Relaxed structures from a DFT study of As on Ga's site at the As core of the 90° Shockley partial in GaAs (F-43m)

They can include metastable forms and reference structures, such as a clean host or a free molecule. Learned potentials proposed many of the starting structures, and made any amorphous part.

The defect in the dipole's cell (As289Ga287, charge -2), relaxed in r2SCAN:
576
Lattice="19.6274 -19.6999 0.0151 21.968 19.6999 -0.0305 0 0 16.0337" pbc="T T T"
As 20.427 -16.829 0.013
Ga 22.716 -15.992 0.013
As 15.652 -13.573 0.008
As 22.623 -13.532 0.009
Ga 17.974 -12.734 0.009
As 10.971 -10.292 0.013
As 17.958 -10.269 0.009
As 24.889 -10.216 0.003
Ga 20.28 -9.443 0.007
As 20.324 -6.983 0.009
As 27.233 -6.948 0.004
Ga 15.699 -6.155 0.001
Ga 22.643 -6.151 0.006
Ga 8.6 -6.121 0.015
Ga 29.541 -6.13 0.015
As 36.267 -3.822 0.004
As 8.511 -3.662 0.018
As 15.829 -3.696 -0.002
As 22.765 -3.695 0.007
As 29.663 -3.67 0.032
Ga 3.822 -2.864 0.015
Ga 18.189 -2.878 0.004
Ga 25.084 -2.857 0.003
As 18.521 -0.432 0.004
As 25.375 -0.407 -0.007
Ga 1.128 0.413 0.028
Ga 20.841 0.416 -0.008
As 35.399 2.722 0.011
As 21.124 2.865 0.001
As 28.076 2.869 0.008
As 14.35 3.003 -0.007
Ga 23.452 3.706 0.004
Ga 37.697 3.66 -0.02
Ga 16.632 3.751 0.002
As 30.569 6.075 0.011
As 16.705 6.184 0.005
As 23.571 6.161 0
Ga 32.916 6.902 -0.011
Ga 19 6.988 -0.002
Ga 25.9 6.982 0.004
As 19.026 9.431 0
As 25.943 9.442 -0.003
Ga 14.432 10.227 0.017
Ga 21.322 10.262 -0.006
Ga 28.271 10.259 0.004
As 14.413 12.661 0.047
As 21.291 12.713 -0.009
As 28.251 12.724 -0.009
Ga 16.707 13.457 -0.003
Ga 23.59 13.544 -0.012
As 23.49 15.997 -0.02
Ga 18.876 16.785 -0.009
As 3.469 -0.412 0.082
Ga 7.914 0.403 0.058
Ga 30.481 3.578 0.073
Ga 31.984 -2.84 0.192
Ga 13.88 0.621 0.274
As 32.642 -0.461 0.634
Ga 11.638 0.614 1.307
Ga 12.18 -6.062 1.942
As 12.243 -3.576 1.853
As 34.831 -0.65 1.872
As 10.96 2.937 1.898
Ga 8.701 7.03 1.946
As 16.965 -16.835 2.007
Ga 19.267 -15.996 2.014
As 19.159 -13.541 2.011
As 26.044 -13.495 1.99
Ga 14.452 -12.771 2.014
Ga 21.465 -12.716 2.01
As 14.459 -10.282 2.008
As 21.438 -10.26 2.009
As 28.31 -10.238 1.989
Ga 30.619 -9.477 1.998
Ga 9.816 -9.409 2.021
Ga 16.793 -9.447 2.015
Ga 23.741 -9.425 2.009
As 30.622 -7.052 2.003
As 16.838 -6.976 2.021
As 23.778 -6.973 2.008
As 9.832 -6.911 2.013
Ga 19.176 -6.16 2.015
Ga 26.086 -6.155 2.003
As 5.037 -3.667 2.027
As 19.303 -3.699 2.023
As 26.185 -3.703 2.001
Ga 35.17 -3.05 2.04
Ga 21.641 -2.863 2.012
Ga 28.492 -2.895 2.004
Ga 14.684 -2.816 1.982
As 21.919 -0.411 2.016
As 28.786 -0.446 1.955
Ga 17.489 0.405 2.035
Ga 24.253 0.434 1.993
Ga 39.316 0.414 1.985
As 4.235 2.876 2.002
As 17.703 2.862 2.006
As 24.593 2.879 2.011
Ga 34.115 3.524 1.992
Ga 20.005 3.693 2.009
Ga 26.959 3.694 2.033
Ga 6.487 3.763 1.962
Ga 13.202 3.827 1.97
As 34.087 6.04 1.99
As 20.121 6.147 2.004
As 13.263 6.247 2.001
As 27.064 6.157 2.011
Ga 29.424 6.933 2.027
Ga 15.569 6.989 2.007
Ga 22.427 6.986 2.005
As 15.582 9.422 2.016
As 22.472 9.443 2.001
As 29.458 9.424 2.005
Ga 17.877 10.231 2.009
Ga 24.785 10.276 2
As 17.85 12.669 2.01
As 24.768 12.735 1.995
Ga 20.129 13.517 2
Ga 27.085 13.572 1.998
As 20.036 15.965 1.993
Ga 22.307 16.813 1.987
As 22.001 19.269 1.997
Ga 32.911 -6.266 2.093
Ga 7.356 -2.79 2.065
As 15.201 -0.403 2.062
Ga 4.662 0.428 2.07
As 31.669 2.737 2.088
As 32.895 -3.846 2.199
As 7.045 -0.334 2.205
Ga 31.119 0.288 2.367
As 11.75 -0.362 3.634
Ga 11.195 -2.753 3.914
As 38.162 -0.439 3.949
Ga 27.667 0.396 3.928
Ga 35.797 0.387 3.891
Ga 9.85 3.813 3.927
As 9.841 6.245 3.943
As 20.432 -16.826 4.021
Ga 22.722 -15.994 4.024
As 15.671 -13.555 4.014
As 22.613 -13.542 4.016
Ga 17.99 -12.727 4.015
Ga 24.904 -12.714 4.01
As 10.979 -10.274 4.022
As 17.97 -10.265 4.015
As 24.866 -10.267 4.01
Ga 27.162 -9.461 4
Ga 13.302 -9.401 4.003
Ga 20.288 -9.443 4.014
As 20.332 -6.985 4.014
As 27.168 -7.03 4.008
As 13.325 -6.909 3.983
Ga 29.478 -6.306 4.007
Ga 22.647 -6.151 4.011
Ga 15.681 -6.117 4.023
Ga 8.68 -6.007 4.024
As 29.474 -3.895 3.997
As 22.769 -3.696 4.009
As 15.776 -3.65 4.035
As 8.708 -3.497 4.031
Ga 3.801 -2.874 4.021
Ga 18.158 -2.856 4.025
Ga 25.087 -2.866 4.002
As 3.466 -0.419 4.025
As 25.348 -0.414 3.994
Ga 1.148 0.42 4.009
Ga 20.831 0.418 4.046
As 28.132 2.833 4.027
As 35.414 2.831 3.983
As 14.271 2.872 3.959
As 21.128 2.868 4.014
As 7.568 3.005 3.993
Ga 16.568 3.68 4.003
Ga 23.456 3.711 4.011
Ga 37.74 3.683 3.976
As 16.674 6.134 4.008
As 23.581 6.171 4.007
Ga 32.934 6.927 3.997
Ga 12.132 7.032 4.003
Ga 18.975 6.953 4.007
Ga 25.91 7.004 4.007
As 19.015 9.401 4.008
As 12.129 9.458 4.007
As 25.965 9.47 4.001
Ga 14.443 10.201 4.029
Ga 21.31 10.247 4.006
Ga 28.3 10.305 3.999
As 21.285 12.699 4.002
As 28.311 12.788 3.994
Ga 16.712 13.459 4.026
Ga 23.582 13.534 3.997
As 23.478 15.987 3.992
Ga 18.886 16.807 3.992
As 36.285 -3.804 4.051
As 18.492 -0.411 4.089
Ga 14.046 0.396 4.05
Ga 30.567 3.594 4.086
As 30.586 6.089 4.053
As 14.435 12.624 4.057
Ga 31.703 -3.036 4.196
Ga 8.076 0.617 4.292
As 31.164 -0.642 4.707
Ga 10.311 0.607 5.331
As 28.874 -0.603 5.8
As 34.846 -0.487 5.912
As 10.933 2.933 5.909
As 16.954 -16.835 6.022
Ga 19.262 -16.003 6.026
As 19.156 -13.545 6.025
As 26.039 -13.495 6.029
Ga 14.502 -12.716 6.018
Ga 21.463 -12.723 6.024
As 21.431 -10.266 6.022
As 14.483 -10.244 6.006
As 28.309 -10.247 6.005
Ga 30.612 -9.465 6.03
Ga 9.819 -9.401 6.025
Ga 16.814 -9.431 6.018
Ga 23.733 -9.436 6.014
As 16.857 -6.97 6.013
As 23.763 -6.987 6.018
As 30.612 -7.038 6.036
As 9.832 -6.907 6.028
Ga 19.191 -6.156 6.018
Ga 26.07 -6.188 6.015
Ga 12.178 -6.059 6.009
As 5.015 -3.696 6.016
As 19.32 -3.701 6.015
As 26.142 -3.743 6.017
As 12.231 -3.57 6.007
Ga 28.446 -3.005 5.989
Ga 35.105 -2.952 6.009
Ga 21.658 -2.866 6.017
Ga 7.319 -2.811 6.016
As 21.972 -0.418 6.025
Ga 24.291 0.437 6.009
Ga 39.29 0.41 5.958
As 4.228 2.881 6.018
As 17.675 2.861 6.017
As 24.602 2.885 6.011
Ga 13.222 3.724 5.974
Ga 19.991 3.683 6.011
Ga 26.962 3.703 5.996
Ga 34.236 3.668 6.019
Ga 6.491 3.764 6.023
As 20.113 6.14 6.012
As 34.15 6.138 6.003
As 13.248 6.174 5.995
As 27.065 6.167 6.007
Ga 8.704 7.015 5.966
Ga 15.551 6.957 6.014
Ga 22.422 6.979 6.007
Ga 29.412 6.982 6.02
As 15.578 9.393 6.029
As 22.468 9.435 6.008
As 29.453 9.457 6.009
Ga 17.876 10.208 6.014
Ga 24.78 10.267 6.003
As 17.86 12.647 6.015
As 24.759 12.722 6
Ga 20.132 13.522 6.005
Ga 27.074 13.551 5.993
As 20.04 15.977 5.998
Ga 22.314 16.824 5.998
As 22.013 19.283 5.987
Ga 32.917 -6.29 6.071
As 32.889 -3.866 6.129
Ga 14.64 -2.785 6.062
As 6.763 -0.399 6.098
Ga 4.484 0.418 6.063
Ga 17.304 0.416 6.085
As 31.906 2.81 6.098
As 14.914 -0.333 6.205
Ga 32.599 0.416 6.351
As 10.205 -0.386 7.638
Ga 10.821 -2.775 7.915
Ga 27.869 0.425 7.91
Ga 35.925 0.357 7.916
Ga 9.865 3.783 7.931
As 20.425 -16.827 8.036
Ga 22.714 -15.994 8.034
As 15.671 -13.547 8.029
As 22.618 -13.536 8.03
Ga 17.99 -12.72 8.032
Ga 24.9 -12.67 8.021
As 10.981 -10.263 8.034
As 17.967 -10.257 8.028
As 24.879 -10.227 8.021
Ga 13.314 -9.426 8.016
Ga 20.288 -9.436 8.028
Ga 27.184 -9.42 8.009
As 13.358 -6.95 7.993
As 20.329 -6.977 8.029
As 27.211 -6.975 8.021
Ga 29.519 -6.182 8.039
Ga 8.603 -6.119 8.034
Ga 15.706 -6.146 8.022
Ga 22.649 -6.148 8.026
As 36.258 -3.804 7.993
As 8.513 -3.661 8.037
As 15.835 -3.688 8.018
As 22.774 -3.69 8.027
As 29.578 -3.731 8.031
Ga 3.828 -2.863 8.036
Ga 18.195 -2.873 8.025
Ga 25.097 -2.854 8.02
As 18.526 -0.428 8.024
As 25.478 -0.41 7.955
As 38.24 -0.446 7.981
Ga 20.848 0.416 8.012
As 35.432 2.804 8.016
As 7.624 2.886 8.003
As 21.122 2.866 8.015
As 28.166 2.869 7.971
As 14.347 3.005 8.012
Ga 30.579 3.637 8.035
Ga 23.45 3.707 8.007
Ga 37.741 3.689 8.01
Ga 16.628 3.752 8.022
As 30.588 6.12 8.01
As 9.835 6.218 7.967
As 16.702 6.186 8.025
As 23.571 6.163 8.012
Ga 32.936 6.943 8.009
Ga 12.131 7 7.998
Ga 18.998 6.984 8.018
Ga 25.898 6.989 8.006
As 12.129 9.432 8.012
As 19.028 9.425 8.021
As 25.943 9.447 8.009
Ga 14.437 10.199 8.032
Ga 21.322 10.262 8.012
Ga 28.27 10.27 8.014
As 21.295 12.713 8.01
As 28.251 12.732 8.006
Ga 16.704 13.459 8.003
Ga 23.593 13.545 8.007
As 23.497 15.998 8.002
Ga 18.872 16.792 7.997
As 3.471 -0.412 8.105
Ga 1.131 0.415 8.054
Ga 7.916 0.403 8.078
As 14.423 12.628 8.06
Ga 31.902 -3.025 8.184
Ga 13.878 0.621 8.295
As 32.442 -0.635 8.577
Ga 11.638 0.615 9.328
As 34.716 -0.619 9.794
As 12.244 -3.574 9.873
As 10.96 2.937 9.917
As 16.964 -16.836 10.04
Ga 19.267 -15.996 10.042
As 19.159 -13.541 10.036
As 26.044 -13.493 10.01
Ga 14.455 -12.769 10.034
Ga 21.466 -12.715 10.033
As 14.462 -10.28 10.028
As 21.44 -10.258 10.03
As 28.307 -10.235 10.012
Ga 30.612 -9.468 10.03
Ga 9.819 -9.404 10.045
Ga 16.795 -9.445 10.035
Ga 23.744 -9.421 10.03
As 16.843 -6.974 10.04
As 23.783 -6.969 10.03
As 30.611 -7.039 10.043
As 9.834 -6.907 10.034
Ga 19.181 -6.157 10.035
Ga 12.182 -6.059 9.963
Ga 26.091 -6.149 10.026
As 5.039 -3.668 10.047
As 19.314 -3.696 10.042
As 26.196 -3.695 10.025
Ga 35.134 -3.033 10.003
Ga 21.655 -2.859 10.032
Ga 28.508 -2.897 10.041
Ga 14.685 -2.815 10.001
As 21.964 -0.41 10.017
As 28.784 -0.445 9.969
Ga 24.321 0.427 9.974
Ga 39.28 0.41 10.007
As 4.237 2.877 10.022
As 17.703 2.864 10.024
As 24.606 2.879 9.999
Ga 34.119 3.527 10.018
Ga 20.006 3.694 10.024
Ga 26.966 3.694 9.98
Ga 6.488 3.765 9.982
Ga 13.201 3.828 9.99
As 34.09 6.043 10.007
As 20.122 6.147 10.022
As 13.263 6.247 10.022
As 27.068 6.159 10
Ga 8.7 7.032 9.968
Ga 15.569 6.99 10.03
Ga 22.429 6.986 10.018
Ga 29.42 6.959 10.021
As 15.58 9.422 10.043
As 22.473 9.442 10.018
As 29.456 9.442 10.015
Ga 17.874 10.234 10.021
Ga 24.786 10.274 10.015
As 17.845 12.674 10.018
As 24.769 12.733 10.013
Ga 20.126 13.519 10.011
Ga 27.086 13.571 10.017
As 20.029 15.967 10
Ga 22.301 16.814 10
As 21.977 19.27 10.008
Ga 32.918 -6.314 10.102
Ga 7.357 -2.79 10.084
As 15.202 -0.403 10.081
Ga 4.665 0.428 10.09
Ga 17.491 0.406 10.053
As 31.657 2.79 10.068
As 32.901 -3.907 10.188
As 7.047 -0.334 10.225
Ga 31.051 0.385 10.268
As 11.75 -0.362 11.653
Ga 11.194 -2.754 11.933
Ga 27.683 0.459 11.941
Ga 9.851 3.815 11.946
As 20.436 -16.825 12.041
Ga 22.726 -15.988 12.043
As 15.648 -13.585 12.035
As 22.621 -13.533 12.036
Ga 17.972 -12.741 12.038
Ga 24.912 -12.696 12.029
As 10.976 -10.293 12.043
As 17.962 -10.278 12.034
As 24.884 -10.244 12.03
Ga 13.296 -9.413 12.025
Ga 20.284 -9.446 12.034
Ga 27.181 -9.419 12.022
As 20.335 -6.987 12.033
As 27.205 -6.975 12.032
As 13.323 -6.918 12.003
Ga 29.511 -6.187 12.046
Ga 15.678 -6.123 12.042
Ga 22.652 -6.146 12.033
Ga 8.679 -6.008 12.044
As 36.262 -3.788 12.033
As 22.786 -3.691 12.032
As 29.579 -3.746 12.047
Ga 3.795 -2.875 12.038
Ga 18.159 -2.858 12.04
Ga 25.111 -2.857 12.034
As 38.116 -0.458 11.953
As 3.459 -0.419 12.037
As 25.373 -0.404 12.01
Ga 35.699 0.278 12.04
Ga 1.139 0.418 12.018
Ga 20.852 0.415 12.046
As 35.375 2.745 12
As 14.274 2.871 11.976
As 21.137 2.866 12.023
As 28.077 2.886 12.011
As 7.57 3.006 12.011
Ga 30.472 3.641 12.041
Ga 37.701 3.647 12.007
Ga 16.57 3.683 12.022
Ga 23.467 3.704 12.013
As 16.675 6.137 12.03
As 30.563 6.116 12.047
As 9.842 6.247 11.963
As 23.585 6.165 12.017
Ga 32.924 6.902 12.021
Ga 12.132 7.037 12.023
Ga 18.976 6.958 12.024
Ga 25.915 6.993 12.012
As 19.013 9.407 12.023
As 12.13 9.463 12.029
As 25.966 9.462 12.014
Ga 21.309 10.248 12.021
Ga 28.3 10.3 12.019
As 21.281 12.7 12.016
As 28.311 12.785 12.014
Ga 16.7 13.48 12.024
Ga 23.578 13.532 12.013
As 23.471 15.985 12.007
Ga 18.871 16.799 11.998
As 15.777 -3.653 12.052
As 8.708 -3.498 12.051
As 18.506 -0.413 12.098
Ga 14.047 0.396 12.067
Ga 14.442 10.215 12.055
As 14.428 12.637 12.092
Ga 31.846 -2.888 12.166
As 32.244 -0.463 12.165
Ga 8.078 0.618 12.31
Ga 10.312 0.608 13.349
As 10.935 2.933 13.926
As 16.943 -16.853 14.038
Ga 19.251 -16.009 14.042
As 19.153 -13.55 14.041
As 26.044 -13.489 14.045
Ga 14.437 -12.797 14.036
Ga 21.462 -12.719 14.04
As 14.452 -10.302 14.023
As 21.439 -10.259 14.039
As 28.315 -10.232 14.022
Ga 16.788 -9.464 14.034
Ga 9.816 -9.412 14.044
Ga 23.745 -9.417 14.031
Ga 30.614 -9.439 14.044
As 16.843 -6.994 14.029
As 23.787 -6.962 14.037
As 9.83 -6.916 14.045
Ga 19.18 -6.169 14.034
Ga 12.175 -6.065 14.025
Ga 26.099 -6.135 14.038
As 5.011 -3.699 14.032
As 19.314 -3.71 14.03
As 26.216 -3.678 14.046
As 12.23 -3.574 14.024
Ga 21.653 -2.871 14.031
Ga 35.174 -2.911 14.043
Ga 7.315 -2.811 14.032
As 21.967 -0.422 14.037
As 28.755 -0.392 13.958
Ga 24.283 0.437 14.022
Ga 39.272 0.388 13.964
As 4.232 2.883 14.034
As 17.683 2.86 14.031
As 24.588 2.885 14.029
Ga 34.139 3.447 14.037
Ga 13.225 3.724 13.99
Ga 20 3.682 14.025
Ga 26.938 3.711 14.029
Ga 6.494 3.769 14.039
As 34.069 5.99 14.022
As 20.117 6.141 14.027
As 13.252 6.173 14.009
As 27.057 6.17 14.028
Ga 8.707 7.027 13.983
Ga 15.551 6.965 14.034
Ga 22.428 6.974 14.022
Ga 29.407 6.965 14.048
As 22.469 9.431 14.023
As 29.45 9.445 14.031
Ga 17.872 10.222 14.026
Ga 24.782 10.259 14.02
As 17.848 12.661 14.023
As 24.757 12.716 14.015
Ga 20.124 13.522 14.019
Ga 27.072 13.547 14.012
As 20.026 15.973 14.01
Ga 22.3 16.821 14.01
As 22.005 19.281 13.992
As 30.621 -7.008 14.052
Ga 32.91 -6.213 14.099
Ga 28.542 -2.875 14.055
Ga 14.639 -2.787 14.077
As 34.689 -0.546 14.056
As 6.76 -0.4 14.112
Ga 4.481 0.418 14.074
Ga 17.311 0.414 14.094
As 31.611 2.712 14.059
As 15.576 9.404 14.052
As 32.921 -3.793 14.158
As 14.919 -0.335 14.219
As 31.173 0.21 14.232
As 10.203 -0.387 15.654
Ga 10.819 -2.777 15.93
Ga 35.951 0.268 15.933
Ga 9.867 3.784 15.945
Ga 24.904 -12.662 16.036
Ga 13.302 -9.446 16.028
Ga 27.194 -9.399 16.024
As 13.351 -6.965 16.006
As 38.282 -0.459 16.01
Ga 27.707 0.436 16.005
As 7.626 2.886 16.018
As 9.837 6.22 15.98
Ga 12.134 7.001 16.009
As 12.133 9.433 16.016
